Relaxed crystal structures

BeSiB2N4 (I-4), relaxed in HSE06:
{"group": "I-4", "cell": {"a": 3.843, "c": 7.529}, "sites": [["B", "2a", 0, 0, 0], ["Si", "2b", 0, 0, 0.5], ["B", "2c", 0, 0.5, 0.25], ["Be", "2d", 0, 0.5, 0.75], ["N", "8g", 0.2179, 0.2497, 0.126]]}

Be2SiCN4 (Pc), relaxed in HSE06:
{"group": "Pn", "cell": {"a": 5.506, "b": 4.693, "c": 4.442, "beta": 89.9}, "sites": [["Si", "2a", 0.125, 0.8276, 0], ["C", "2a", 0.373, 0.3283, 0.0033], ["Be", "2a", 0.622, 0.8218, 0.001], ["Be", "2a", 0.8719, 0.349, 0.0022], ["N", "2a", 0.0945, 0.8193, 0.3916], ["N", "2a", 0.6525, 0.8198, 0.3897], ["N", "2a", 0.3717, 0.3198, 0.338], ["N", "2a", 0.8737, 0.3751, 0.3928]]}

Be2SiCN4 (I-4), relaxed in HSE06:
{"group": "I-4", "cell": {"a": 3.891, "c": 7.559}, "sites": [["Be", "2a", 0, 0, 0], ["Si", "2b", 0, 0, 0.5], ["Be", "2c", 0, 0.5, 0.25], ["C", "2d", 0, 0.5, 0.75], ["N", "8g", 0.279, 0.2186, 0.1345]]}

BeSiN2 (Pna21), relaxed in HSE06:
{"group": "Pna2_1", "cell": {"a": 4.959, "b": 5.719, "c": 14}, "sites": [["Si", "4a", 0.2536, 0.125, 0], ["Si", "4a", 0.5838, 0.6251, 0.1663], ["Si", "4a", 0.916, 0.1249, 0.3332], ["Be", "4a", 0.2505, 0.625, 0.0001], ["Be", "4a", 0.5835, 0.1251, 0.1665], ["Be", "4a", 0.9157, 0.6251, 0.3331], ["N", "4a", 0.2477, 0.1225, 0.1243], ["N", "4a", 0.5811, 0.6224, 0.2908], ["N", "4a", 0.9129, 0.1223, 0.4576], ["N", "4a", 0.2526, 0.6276, 0.126], ["N", "4a", 0.5845, 0.1276, 0.2926], ["N", "4a", 0.9159, 0.6278, 0.4591]]}

BeSiB2N4 (Pc), relaxed in HSE06:
{"group": "Pn", "cell": {"a": 5.423, "b": 4.655, "c": 4.415, "beta": 90.04}, "sites": [["Si", "2a", 0.125, 0.8371, 0], ["Be", "2a", 0.3767, 0.3394, 0.0009], ["B", "2a", 0.6262, 0.8231, 0.0031], ["B", "2a", 0.8763, 0.328, 0.0022], ["N", "2a", 0.1419, 0.849, 0.3947], ["N", "2a", 0.6103, 0.816, 0.3619], ["N", "2a", 0.3607, 0.3504, 0.3935], ["N", "2a", 0.8918, 0.3179, 0.361]]}

Be3Si3B2N8 (Pc), relaxed in HSE06:
{"group": "Pn", "cell": {"a": 5.544, "b": 9.695, "c": 4.53, "beta": 89.98}, "sites": [["B", "2a", 0.125, 0.9243, 0.005], ["B", "2a", 0.6266, 0.924, 0.0059], ["Si", "2a", 0.3767, 0.1579, 0.0032], ["Be", "2a", 0.8754, 0.1554, 0.0039], ["Si", "2a", 0.1262, 0.4164, 0.0093], ["Be", "2a", 0.6251, 0.4144, 0.0109], ["Si", "2a", 0.3733, 0.6757, 0.0095], ["Be", "2a", 0.8759, 0.6731, 0.0098], ["N", "2a", 0.1257, 0.9289, 0.3635], ["N", "2a", 0.6263, 0.9288, 0.3639], ["N", "2a", 0.3763, 0.1521, 0.3935], ["N", "2a", 0.8743, 0.1531, 0.3959], ["N", "2a", 0.1241, 0.4128, 0.3895], ["N", "2a", 0.6256, 0.4146, 0.389], ["N", "2a", 0.3754, 0.6715, 0.3898], ["N", "2a", 0.8758, 0.673, 0.3891]]}
